Relaxed structures from a DFT study of interstitial H in amorphous In-Ga-Zn oxide (In:Ga:Zn = 2:1:3)

They can include metastable forms and reference structures, such as a clean host or a free molecule. Learned potentials proposed many of the starting structures, and made any amorphous part.

A periodic cell (Ga12HIn24O90Zn36, charge -1), relaxed in HSE06:
163
Lattice="12.6289 0 0 0 12.6289 0 0 0 12.6289" pbc="T T T"
O 4.639 1.007 0.098
O 8.303 2.681 0.11
Zn 4.296 5.545 0.409
O 10.28 4.926 0.486
Zn 11.847 11.997 0.591
O 5.594 4.15 0.676
O 0.185 6.97 0.694
O 0.612 3.735 0.78
O 7.586 7.287 0.794
O 8.745 10.396 0.773
O 0.764 0.554 0.904
Zn 11.833 8.755 1.035
In 6.668 11.286 1.126
Zn 9.082 1.367 1.22
Zn 8.877 5.96 1.569
Zn 1.443 2.274 1.767
In 1.425 5.626 1.803
O 1.954 10.302 1.807
In 11.438 3.75 1.866
Zn 4.523 1.016 1.988
O 4.716 6.332 2.158
In 5.894 7.951 2.218
O 6.195 2.111 2.277
O 10.945 11.897 2.333
Zn 1.778 12.175 2.26
O 8.141 12.605 2.29
Ga 6.194 3.999 2.412
Ga 9.309 11.125 2.411
O 6.839 9.725 2.524
O 10.053 2.371 2.69
O 2.814 1.285 2.784
O 7.857 4.704 2.846
O 5.464 12.084 2.764
O 11.753 8.934 2.918
O 9.685 6.847 3.046
O 0.063 2.484 3.132
O 2.497 4.292 3.068
O 12.365 5.188 3.055
Ga 2.43 9.005 3.052
Zn 11.619 6.932 3.211
O 2.14 7.187 3.158
O 4.242 9.185 3.224
In 11.483 0.868 3.605
O 0.553 12.191 3.773
In 6.825 0.811 3.857
O 5.12 4.154 3.929
Ga 4.804 10.8 3.911
Zn 3.837 2.664 4.025
Zn 9.039 3.45 3.993
In 3.772 5.857 4.004
O 9.106 10.264 3.99
O 6.655 7.565 4.108
Zn 12.537 10.37 4.152
Ga 7.562 9.223 4.278
In 0.957 3.903 4.544
In 8.288 6.242 4.503
Zn 10.506 8.638 4.629
O 1.582 9.435 4.667
O 3.381 11.696 4.689
In 1.795 0.644 5.015
O 7.741 2.441 5.037
O 5.183 1.548 5.099
O 11.927 7.176 5.182
O 6.07 10.104 5.183
O 9.741 4.734 5.333
O 10.616 0.286 5.384
O 2.514 2.572 5.424
O 8.799 8.133 5.409
O 2.173 5.632 5.543
O 7.73 12.379 5.484
Zn 6.078 3.601 5.595
In 1.332 7.563 5.608
O 0.099 1.96 5.697
O 11.426 9.991 5.736
Zn 9.82 11.19 5.678
H 12.527 4.297 5.927
O 7.179 5.179 5.939
O 4.65 6.406 5.93
Zn 11.414 5.497 5.955
Zn 5.137 8.401 5.954
In 2.672 10.656 6.352
Ga 8.11 1.282 6.452
O 3.363 8.768 6.606
Ga 11.347 1.378 6.71
O 1.235 12.094 6.652
Zn 8.709 4.564 7.008
In 6.764 11.142 6.97
In 4.679 1.261 7.094
Zn 6.344 6.46 7.083
O 9.656 1.907 7.214
Zn 1.424 2.438 7.247
In 3.467 5.149 7.218
O 8.839 10.479 7.2
O 4.982 3.515 7.312
Zn 8.695 8.449 7.325
O 4.662 11.604 7.325
O 6.614 8.456 7.401
Zn 11.912 9.201 7.457
O 0.859 7.958 7.62
O 6.769 0.894 7.743
O 11.608 5.55 7.924
O 8.724 6.451 7.921
O 2.931 1.428 8.169
O 1.83 4.147 8.161
O 12.385 1.535 8.29
Zn 2.727 8.522 8.474
O 8.102 3.708 8.585
O 10.495 8.348 8.664
O 2.307 10.649 8.677
In 0.671 12.109 8.691
Ga 10.36 6.527 8.787
O 5.87 5.912 8.862
In 0.795 6.066 8.858
O 2.89 6.574 8.859
O 11.904 10.593 8.862
Zn 9.203 10.945 9.02
Ga 4.075 11.039 9.018
Zn 9.096 2.175 9.05
O 7.054 10.903 9.092
In 6.104 3.803 9.249
Zn 6.403 8.996 9.291
Zn 3.001 2.861 9.481
Zn 7.739 6.255 9.595
O 4.486 9.308 9.598
O 9.255 0.277 9.743
Zn 12.46 3.003 9.753
In 6.8 0.158 9.933
Zn 4.29 6.022 10.099
O 4.711 12.33 10.123
O 4.248 4.061 10.251
O 6.546 2.125 10.401
O 10.556 2.658 10.429
O 9.944 5.817 10.45
O 0.133 4.829 10.535
O 0.15 7.522 10.464
In 11.526 9.312 10.483
O 12.453 0.096 10.597
O 7.426 7.98 10.619
Ga 10.785 0.814 10.733
O 1.549 2.427 10.751
O 9.59 10.232 10.772
O 7.347 4.921 11.016
In 9.175 4.031 11.443
Zn 4.436 8.91 11.564
Zn 1.344 0.76 11.675
Zn 1.538 4.088 11.722
O 4.841 6.978 11.724
In 11.538 6.193 11.774
O 2.486 11.785 11.834
Zn 6.669 6.442 11.946
Zn 1.579 7.267 11.851
O 2.552 8.847 11.934
Zn 8.976 11.721 11.878
Ga 4.308 12.049 11.883
O 7.187 12.45 12.043
In 8.68 8.708 12.11
O 10.629 8.109 12.216
In 6.278 2.337 12.439
O 12.485 10.236 12.415
O 10.324 0.399 12.482
O 2.452 5.607 12.523
Ga 1.721 10.291 12.578
O 5.081 10.502 12.576

A periodic cell (Ga12HIn24O90Zn36, charge -1), relaxed in r2SCAN:
163
Lattice="12.6289 0 0 0 12.6289 0 0 0 12.6289" pbc="T T T"
O 4.643 1.036 0.047
O 8.408 2.671 0.054
Zn 4.253 5.467 0.417
O 5.786 4.237 0.545
O 10.291 4.923 0.515
Zn 11.819 11.913 0.502
O 0.281 7.007 0.633
O 0.562 3.677 0.798
O 7.607 7.211 0.778
O 8.662 10.414 0.757
O 0.644 0.57 0.893
Zn 11.896 8.705 1.109
In 6.658 11.349 1.072
Zn 9.112 1.352 1.193
Zn 8.954 5.978 1.605
In 1.387 5.573 1.717
Zn 1.436 2.254 1.786
O 1.86 10.188 1.822
Zn 4.484 1.087 1.929
In 11.397 3.697 1.898
In 5.944 7.904 2.053
Zn 1.707 12.087 2.09
O 4.975 6.054 2.181
O 8.128 0.02 2.279
O 6.112 2.221 2.253
O 10.952 11.767 2.264
Ga 6.127 4.179 2.413
Ga 9.251 11.141 2.39
O 6.72 9.828 2.595
O 2.775 1.16 2.732
O 10.038 2.298 2.712
O 5.41 12.114 2.664
O 7.877 4.705 2.858
O 4.282 9.017 2.936
O 2.538 4.138 2.985
O 2.196 7.066 3.015
O 11.88 8.848 3.011
Ga 2.456 8.894 3.02
O 12.403 5.117 3.087
O 9.821 6.86 3.065
O 0.074 2.412 3.197
In 11.577 0.726 3.448
Zn 11.734 6.874 3.408
Ga 5.013 10.571 3.666
In 6.682 0.833 3.823
O 6.923 7.514 3.83
O 0.676 12.103 3.757
In 3.713 5.814 3.908
Zn 8.952 3.366 3.966
O 5.102 4.128 4.036
O 9.143 10.277 3.983
Zn 3.758 2.722 4.084
Zn 0.068 10.299 4.183
Ga 7.615 9.196 4.285
In 0.956 3.896 4.496
In 8.429 6.221 4.512
Zn 10.472 8.71 4.503
O 3.508 11.251 4.553
H 5.736 7.032 4.718
O 1.671 9.216 4.711
In 2.329 0.367 4.778
O 4.804 1.254 5.007
O 7.542 2.482 5.04
O 6.122 10.026 5.183
O 9.656 4.645 5.342
O 4.912 6.935 5.282
O 12.015 6.874 5.349
O 10.925 0.412 5.371
O 2.24 2.39 5.399
O 8.844 8.143 5.446
O 7.763 12.426 5.372
O 2.213 5.474 5.503
Zn 6.093 3.76 5.681
O 11.475 9.956 5.689
Zn 9.995 11.321 5.683
In 1.376 7.416 5.786
O 12.161 3.351 5.953
O 7.116 5.363 5.966
Zn 11.392 5.194 6.105
Zn 5.088 8.639 6.263
Ga 8.057 1.311 6.409
In 2.713 10.487 6.357
Ga 11.345 1.794 6.545
O 1.466 12.121 6.52
O 3.295 8.588 6.883
In 6.84 11.172 6.941
Zn 8.642 4.611 7.026
In 4.695 1.175 7.125
O 9.612 1.902 7.14
O 8.933 10.593 7.131
Zn 6.46 6.608 7.229
Zn 1.533 2.412 7.25
O 5.093 3.326 7.307
O 4.655 11.49 7.312
In 3.452 4.954 7.396
Zn 8.776 8.535 7.351
Zn 11.873 9.154 7.431
O 6.671 8.576 7.466
O 6.772 0.777 7.685
O 0.8 7.926 7.731
O 12.499 1.538 8.006
O 11.519 5.447 8.038
O 8.623 6.452 7.984
O 2.964 1.42 8.242
O 1.628 4.088 8.35
O 8.07 3.632 8.507
In 0.636 12.135 8.513
O 10.419 8.362 8.584
O 2.245 10.636 8.724
Ga 10.29 6.537 8.807
Zn 2.583 8.559 8.77
O 11.799 10.643 8.752
O 5.845 5.981 8.919
Zn 9.12 2.162 9
In 0.711 6.078 8.956
Ga 4.037 11.024 9.031
Zn 9.369 11.019 8.96
O 7.158 10.943 9.077
In 6.127 3.83 9.268
Zn 6.435 9.135 9.367
Zn 3.056 2.764 9.617
Zn 12.569 3.129 9.573
O 9.292 0.311 9.727
O 2.555 6.857 9.735
O 4.505 9.332 9.654
Zn 7.689 6.383 9.752
In 6.81 0.161 9.913
Zn 4.273 6.076 10.134
O 4.69 12.338 10.103
O 4.243 4.093 10.216
O 10.657 2.69 10.291
O 6.511 2.112 10.377
O 12.47 0.093 10.47
O 9.88 5.923 10.51
O 12.601 7.596 10.464
In 11.529 9.391 10.49
O 0.067 4.866 10.645
O 7.425 8.093 10.614
Ga 10.836 0.862 10.693
O 1.52 2.385 10.76
O 9.621 10.265 10.756
O 7.404 4.831 10.93
In 9.285 4.025 11.386
Zn 1.69 7.188 11.609
Zn 4.528 8.836 11.604
Zn 1.288 0.713 11.658
Zn 1.479 4.032 11.727
In 11.511 6.271 11.836
O 4.971 6.925 11.842
Zn 8.987 11.746 11.833
Ga 4.287 12.053 11.871
O 2.635 8.783 11.978
O 2.466 11.781 11.967
O 7.228 12.551 12.037
In 8.657 8.695 12.112
Zn 6.653 5.983 12.221
O 10.36 0.41 12.44
In 6.372 2.29 12.444
O 10.589 8.141 12.384
O 12.503 10.205 12.386
O 2.467 5.497 12.511
O 5.115 10.513 12.524
Ga 1.745 10.189 12.578

A periodic cell (Ga12HIn24O90Zn36, charge -1), relaxed in HSE06:
163
Lattice="12.6289 0 0 0 12.6289 0 0 0 12.6289" pbc="T T T"
O 4.683 1.029 0.046
O 8.394 2.648 0.027
Zn 4.241 5.496 0.442
O 10.279 4.909 0.505
Zn 11.819 11.929 0.51
O 5.759 4.231 0.567
O 0.253 6.99 0.632
O 0.548 3.67 0.806
O 7.593 7.218 0.788
O 8.668 10.412 0.767
O 0.661 0.562 0.886
Zn 11.897 8.706 1.103
In 6.666 11.346 1.073
Zn 9.104 1.355 1.193
Zn 8.928 5.956 1.605
In 1.367 5.565 1.712
Zn 1.429 2.246 1.796
O 1.859 10.187 1.825
Zn 4.494 1.073 1.921
In 11.391 3.696 1.886
In 5.963 7.894 2.087
Zn 1.71 12.087 2.101
O 4.984 6.054 2.2
O 8.119 0.019 2.275
O 6.088 2.229 2.289
O 10.935 11.798 2.262
Ga 6.099 4.181 2.432
Ga 9.244 11.148 2.403
O 6.736 9.825 2.598
O 2.787 1.154 2.734
O 10.033 2.322 2.699
O 5.425 12.106 2.668
O 7.845 4.705 2.869
O 2.22 7.066 2.945
O 4.299 9.028 2.902
O 2.516 4.13 2.971
O 11.868 8.842 3.009
Ga 2.48 8.885 3.001
O 12.39 5.107 3.074
O 9.794 6.826 3.059
O 0.053 2.405 3.184
Zn 11.699 6.858 3.36
In 11.583 0.722 3.452
Ga 5.034 10.562 3.663
In 6.656 0.839 3.828
O 0.682 12.104 3.766
In 3.675 5.807 3.897
O 6.935 7.527 3.852
Zn 8.932 3.373 3.964
O 9.16 10.28 3.99
Zn 3.739 2.719 4.1
O 5.067 4.132 4.052
Zn 0.091 10.282 4.176
Ga 7.636 9.204 4.292
In 0.935 3.88 4.479
In 8.421 6.227 4.522
O 3.519 11.232 4.541
Zn 10.515 8.683 4.563
H 5.705 7.014 4.699
O 1.691 9.182 4.695
In 2.355 0.352 4.777
O 4.767 1.234 5.021
O 7.527 2.479 5.039
O 4.87 6.944 5.232
O 6.136 10.021 5.184
O 9.627 4.653 5.349
O 11.939 6.913 5.318
O 10.908 0.417 5.353
O 2.202 2.373 5.378
O 2.114 5.498 5.423
O 8.854 8.145 5.447
O 7.715 12.436 5.363
Zn 6.085 3.782 5.685
In 1.304 7.407 5.748
O 11.511 9.962 5.705
Zn 10.023 11.304 5.686
O 12.124 3.361 5.917
O 7.107 5.384 5.977
Zn 11.367 5.206 6.097
Zn 5.113 8.607 6.255
In 2.753 10.483 6.349
Ga 8.047 1.307 6.398
Ga 11.34 1.795 6.524
O 1.51 12.097 6.512
O 3.333 8.624 6.899
In 6.838 11.182 6.938
Zn 8.627 4.614 7.042
In 4.723 1.185 7.135
O 9.603 1.903 7.115
O 8.929 10.617 7.13
Zn 1.544 2.399 7.247
O 5.173 3.282 7.327
Zn 6.517 6.605 7.292
Zn 8.781 8.548 7.346
O 4.677 11.5 7.318
In 3.444 5.004 7.383
O 6.682 8.573 7.476
Zn 11.895 9.151 7.455
O 6.791 0.763 7.691
O 0.818 7.899 7.702
O 12.509 1.486 7.943
O 11.532 5.494 8.023
O 8.629 6.454 7.999
O 2.994 1.441 8.226
O 1.541 4.05 8.387
In 0.65 12.12 8.49
O 8.104 3.653 8.556
O 10.413 8.373 8.571
O 2.263 10.647 8.73
Ga 10.298 6.556 8.808
Zn 2.599 8.551 8.753
O 11.86 10.621 8.774
Zn 9.145 2.154 8.98
O 5.883 5.975 8.966
In 0.716 6.079 8.963
Ga 4.05 11.019 9.026
Zn 9.316 11.023 8.978
O 7.16 10.952 9.074
In 6.136 3.827 9.261
Zn 6.448 9.133 9.378
Zn 3.047 2.791 9.602
Zn 12.603 3.16 9.576
O 9.312 0.316 9.723
O 2.547 6.861 9.746
O 4.524 9.341 9.669
Zn 7.723 6.368 9.793
In 6.801 0.16 9.924
Zn 4.273 6.064 10.139
O 4.698 12.324 10.108
O 4.264 4.088 10.217
O 10.678 2.694 10.286
O 12.491 0.117 10.436
O 6.5 2.107 10.372
O 9.886 5.911 10.498
O 12.576 7.61 10.457
In 11.535 9.406 10.498
O 7.449 8.099 10.63
Ga 10.854 0.864 10.679
O 0.067 4.904 10.667
O 1.541 2.395 10.78
O 9.636 10.262 10.759
O 7.42 4.824 10.979
In 9.292 4.011 11.381
Zn 1.297 0.706 11.646
Zn 1.676 7.189 11.613
Zn 4.503 8.843 11.612
Zn 1.461 4.04 11.741
In 11.492 6.283 11.83
Zn 9.001 11.744 11.838
O 4.959 6.929 11.853
Ga 4.306 12.05 11.874
O 2.612 8.789 11.982
O 2.486 11.785 11.982
O 7.233 12.506 12.018
In 8.658 8.701 12.131
Zn 6.632 5.991 12.231
O 10.371 0.414 12.421
In 6.357 2.334 12.42
O 10.576 8.139 12.39
O 12.505 10.215 12.39
O 2.457 5.499 12.53
O 5.12 10.516 12.54
Ga 1.745 10.203 12.583
